Ba2Sc2Cu2TeSe5 (Amm2)

Ba2Sc2Cu2TeSe5 was derived from BaScCuTe3 (Cmcm; itself a constructed crystal) by replacing 83.3% of the Te by Se in an ordered pattern.

Method
We optimised the atoms and lattice with plane-wave r2SCAN in VASP, keeping the symmetry. We then ran the hybrid HSE06 (VASP) on the result. For comparison we relaxed it with PBEsol (VASP).

Computing times, on virtual CPUs of a shared Intel Xeon server
Method | k-points | One run
r2SCAN (VASP) | 6×6×2 | not given
r2SCAN (GPAW) | 6×6×2 | 21 min on 8 CPUs
PBEsol (VASP) | 6×6×2 | not given
HSE06 (VASP) | 4×4×1 | not given
One run is the wall time to compute the 12-atom cell from scratch, at fixed geometry with those k-points, plus any analysis of its bands, orbitals and charges, which differs between methods.

Spin-orbit coupling is left out of the properties listed below, though the crystal holds Te.

Properties
Band gap (eV): r2SCAN gives 0.73, HSE06 gives 1.24, PBEsol gives 0.35
Formation energy (eV/atom): r2SCAN gives −1.659, PBEsol gives −1.448
Volume per atom (Å³): r2SCAN gives 25.36, PBEsol gives 24.27
Harmonic-mean electron mass (m_e): r2SCAN gives 0.715, PBEsol gives 0.713
Harmonic-mean hole mass (m_e): r2SCAN gives 0.44, PBEsol gives 0.35

In r2SCAN the gap is indirect; the valence edge is mainly Cu d, Se p and Te p; the conduction edge is mainly Sc d.

Stability
At 0 K, the machine-learned potential MACE-MPA-0 finds it unstable against strain. Its r2SCAN energy of mixing from BaScCuTe3 and BaScCuSe3 in the Cmcm structure is +21 meV/atom.

Structure
The crystal is orthorhombic (Amm2). Its primitive cell in extended XYZ format, in Å:
12
Lattice="2.0528 -7.0612 0 2.0528 7.0612 0 0 0 10.4966" pbc="T T T"
Sc 2.053 -7.044 10.392
Sc 2.053 -7.044 5.353
Cu 2.053 0.521 2.624
Cu 2.053 -0.404 7.872
Te 2.053 6.039 2.624
Se 2.053 -6.064 7.872
Se 2.053 -1.769 5.879
Se 2.053 1.795 4.714
Se 2.053 1.795 0.535
Se 2.053 -1.769 9.866
Ba 2.053 -3.731 2.624
Ba 2.053 3.552 7.872